Relaxed crystal structures

Sn15ReTe16 (R3m), relaxed in r2SCAN+rVV10:
{"group": "R3m", "cell": {"a": 17.71, "c": 10.959}, "sites": [["Sn", "9b", 0.0823, 0.9177, 0], ["Sn", "9b", 0.1617, 0.8383, 0.6462], ["Sn", "9b", 0.2501, 0.7499, 0.328], ["Sn", "18c", 0.0841, 0.4166, 0.9928], ["Re", "3a", 0, 0, 0.3311], ["Te", "3a", 0, 0, 0.8381], ["Te", "9b", 0.0746, 0.9254, 0.4872], ["Te", "9b", 0.1668, 0.8332, 0.1702], ["Te", "9b", 0.2601, 0.7399, 0.8592], ["Te", "18c", 0.0833, 0.4164, 0.5027]]}

HfSn15Te16 (R-3m), relaxed in r2SCAN+rVV10:
{"group": "R-3m", "cell": {"a": 17.448, "c": 11.408}, "sites": [["Hf", "3a", 0, 0, 0], ["Sn", "9e", 0.5, 0, 0], ["Sn", "18f", 0.251, 0, 0], ["Sn", "18h", 0.0832, 0.9168, 0.6664], ["Te", "3b", 0, 0, 0.5], ["Te", "9d", 0.5, 0, 0.5], ["Te", "18g", 0.2485, 0, 0.5], ["Te", "18h", 0.0785, 0.9215, 0.1522]]}

Sn15TaTe16 (R3m), relaxed in r2SCAN+rVV10:
{"group": "R3m", "cell": {"a": 17.75, "c": 11.017}, "sites": [["Sn", "9b", 0.0829, 0.9171, 0], ["Sn", "9b", 0.1647, 0.8353, 0.6549], ["Sn", "9b", 0.25, 0.75, 0.3313], ["Sn", "18c", 0.0842, 0.4165, 0.9958], ["Ta", "3a", 0, 0, 0.3317], ["Te", "3a", 0, 0, 0.8424], ["Te", "9b", 0.0769, 0.9231, 0.4969], ["Te", "9b", 0.1668, 0.8332, 0.1751], ["Te", "9b", 0.2556, 0.7444, 0.8525], ["Te", "18c", 0.0002, 0.2502, 0.8403]]}

Sn15MoTe16 (Im-3m), relaxed in r2SCAN+rVV10:
{"group": "Im-3m", "cell": {"a": 12.59}, "sites": [["Sn", "6b", 0, 0.5, 0.5], ["Sn", "24h", 0, 0.2493, 0.2493], ["Mo", "2a", 0, 0, 0], ["Te", "8c", 0.25, 0.25, 0.25], ["Te", "12d", 0.25, 0, 0.5], ["Te", "12e", 0.2346, 0, 0]]}

Sn15RuTe16 (R3m), relaxed in r2SCAN+rVV10:
{"group": "R3m", "cell": {"a": 17.72, "c": 10.908}, "sites": [["Sn", "9b", 0.0823, 0.9177, 0], ["Sn", "9b", 0.1617, 0.8383, 0.6456], ["Sn", "9b", 0.25, 0.75, 0.3291], ["Sn", "18c", 0.0854, 0.4175, 0.9934], ["Ru", "3a", 0, 0, 0.332], ["Te", "3a", 0, 0, 0.8324], ["Te", "9b", 0.0758, 0.9242, 0.486], ["Te", "9b", 0.1667, 0.8333, 0.1653], ["Te", "9b", 0.262, 0.738, 0.8574], ["Te", "18c", 0.0832, 0.4159, 0.4983]]}

Sn15IrTe16 (Im-3m), relaxed in r2SCAN+rVV10:
{"group": "Im-3m", "cell": {"a": 12.529}, "sites": [["Sn", "6b", 0, 0.5, 0.5], ["Sn", "24h", 0, 0.2488, 0.2488], ["Ir", "2a", 0, 0, 0], ["Te", "8c", 0.25, 0.25, 0.25], ["Te", "12d", 0.25, 0, 0.5], ["Te", "12e", 0.2211, 0, 0]]}

PtSn15Te16 (Im-3m), relaxed in r2SCAN+rVV10:
{"group": "Im-3m", "cell": {"a": 12.531}, "sites": [["Pt", "2a", 0, 0, 0], ["Sn", "6b", 0, 0.5, 0.5], ["Sn", "24h", 0, 0.249, 0.249], ["Te", "8c", 0.25, 0.25, 0.25], ["Te", "12d", 0.25, 0, 0.5], ["Te", "12e", 0.2295, 0, 0]]}

AuSn15Te16 (R3m), relaxed in r2SCAN+rVV10:
{"group": "R3m", "cell": {"a": 17.734, "c": 11.157}, "sites": [["Au", "3a", 0, 0, 0], ["Sn", "9b", 0.0825, 0.9175, 0.5706], ["Sn", "9b", 0.1694, 0.8306, 0.2399], ["Sn", "9b", 0.2501, 0.7499, 0.9001], ["Sn", "18c", 0.0007, 0.2495, 0.9013], ["Te", "3a", 0, 0, 0.3868], ["Te", "9b", 0.0858, 0.9142, 0.0518], ["Te", "9b", 0.1668, 0.8332, 0.7191], ["Te", "9b", 0.2514, 0.7486, 0.3898], ["Te", "18c", 0.0839, 0.4169, 0.0526]]}

LiSn15Te16 (Im-3m), no spin, relaxed in r2SCAN+rVV10:
{"group": "Im-3m", "cell": {"a": 12.586}, "sites": [["Li", "2a", 0, 0, 0], ["Sn", "6b", 0, 0.5, 0.5], ["Sn", "24h", 0, 0.2482, 0.2482], ["Te", "8c", 0.25, 0.25, 0.25], ["Te", "12d", 0.25, 0, 0.5], ["Te", "12e", 0.246, 0, 0]]}

AgSn15Te16 (Im-3m), relaxed in r2SCAN+rVV10:
{"group": "Im-3m", "cell": {"a": 12.577}, "sites": [["Ag", "2a", 0, 0, 0], ["Sn", "6b", 0, 0.5, 0.5], ["Sn", "24h", 0, 0.2484, 0.2484], ["Te", "8c", 0.25, 0.25, 0.25], ["Te", "12d", 0.25, 0, 0.5], ["Te", "12e", 0.2448, 0, 0]]}
